Relaxed structures: Si0.625Ge0.375/Si0.125Ge0.875 on Si0.25Ge0.75(110)

Each layer is strained to the substrate's lattice, and an alloy is one quasirandom cell.

A superlattice of the two layers (Ge80Si48), relaxed in r2SCAN:
128
Lattice="7.9139 0 0 0 11.192 0 0 0 31.3971" pbc="T T T"
Si 0.007 0.025 0.985
Si 3.95 0.031 0.995
Si 1.981 4.222 1.006
Si 5.934 4.233 0.994
Si 0.006 5.561 0.997
Si 3.952 5.569 0.987
Ge 1.981 9.829 0.985
Ge 5.933 9.851 0.975
Si 3.965 1.447 2.873
Si 7.907 1.447 2.865
Si 1.977 2.786 2.897
Si 5.938 2.799 2.875
Si 0.023 6.985 2.871
Si 3.935 6.985 2.868
Si 1.976 8.332 2.863
Ge 5.939 8.356 2.915
Ge 7.89 0.025 4.818
Si 1.968 4.157 4.828
Si 5.945 4.178 4.788
Ge 3.953 5.544 4.794
Ge 0.004 5.576 4.821
Ge 1.97 9.771 4.777
Si 5.946 9.777 4.85
Ge 3.983 11.183 4.794
Si 0.026 1.423 6.787
Ge 3.929 1.422 6.781
Si 1.952 2.815 6.772
Ge 5.963 2.822 6.77
Ge 3.989 6.982 6.782
Si 7.884 6.981 6.784
Ge 1.951 8.366 6.77
Si 5.963 8.389 6.757
Si 0.005 0.049 8.706
Si 3.955 0.021 8.717
Si 1.97 4.211 8.693
Si 5.942 4.233 8.722
Si 3.956 5.557 8.715
Si 7.913 5.583 8.695
Ge 1.972 9.831 8.731
Ge 5.944 9.838 8.68
Si 3.964 1.446 10.59
Si 7.908 1.451 10.604
Si 1.975 2.795 10.608
Si 5.939 2.801 10.601
Si 0.026 6.982 10.591
Si 3.931 6.977 10.596
Si 1.975 8.334 10.608
Ge 5.939 8.351 10.636
Ge 7.891 0.017 12.547
Si 1.967 4.155 12.549
Si 5.944 4.181 12.513
Ge 3.951 5.547 12.532
Ge 0.004 5.573 12.537
Ge 1.971 9.774 12.518
Ge 3.982 11.181 12.508
Si 5.945 9.782 12.566
Si 0.021 1.399 14.523
Ge 3.933 1.423 14.484
Si 1.945 2.78 14.468
Ge 5.968 2.794 14.469
Ge 3.991 7.017 14.499
Si 7.881 7.007 14.476
Ge 1.944 8.375 14.513
Si 5.97 8.406 14.477
Ge 1.962 4.176 16.425
Ge 7.912 5.629 16.436
Ge 5.979 9.807 16.437
Si 0.002 0.055 16.474
Ge 5.949 4.188 16.475
Ge 3.955 5.585 16.472
Ge 1.937 9.822 16.483
Ge 3.956 11.191 16.46
Si 0.01 1.374 18.439
Ge 5.941 8.395 18.442
Ge 3.946 1.394 18.459
Ge 1.943 2.802 18.462
Ge 5.969 2.761 18.458
Ge 0.013 6.992 18.458
Ge 3.943 6.996 18.459
Ge 1.972 8.434 18.493
Ge 0.028 0.002 20.419
Si 1.971 4.181 20.435
Ge 5.943 4.181 20.444
Ge 0.028 5.574 20.443
Ge 3.929 5.571 20.445
Ge 5.939 9.795 20.434
Ge 3.928 11.175 20.449
Si 1.974 9.799 20.455
Ge 3.948 1.399 22.436
Ge 1.972 2.819 22.412
Ge 5.941 2.791 22.443
Ge 0.009 6.991 22.431
Ge 3.947 6.998 22.438
Ge 1.969 8.432 22.422
Ge 5.944 8.402 22.434
Ge 0.008 1.374 22.456
Ge 3.951 0.01 24.437
Ge 1.974 4.186 24.439
Ge 5.94 4.188 24.444
Ge 0.005 5.606 24.437
Ge 3.951 5.6 24.44
Ge 1.946 9.82 24.438
Ge 5.968 9.82 24.432
Si 0.006 0.031 24.454
Si 0.009 1.37 26.402
Ge 3.949 1.393 26.442
Ge 5.969 2.761 26.432
Ge 0.009 6.995 26.441
Ge 3.948 7.002 26.431
Ge 1.974 8.431 26.448
Ge 5.94 8.402 26.423
Ge 1.945 2.791 26.453
Ge 0.028 0.009 28.39
Si 1.971 4.182 28.416
Ge 5.944 4.178 28.42
Ge 0.028 5.578 28.428
Ge 3.93 5.567 28.408
Si 1.973 9.795 28.414
Ge 5.942 9.791 28.42
Ge 3.93 11.177 28.436
Ge 0.013 1.4 30.417
Ge 3.943 1.4 30.433
Ge 5.935 2.817 30.444
Ge 1.978 2.856 30.418
Ge 0.013 6.965 30.441
Ge 3.945 6.962 30.422
Ge 1.977 8.42 30.379
Ge 5.937 8.383 30.411
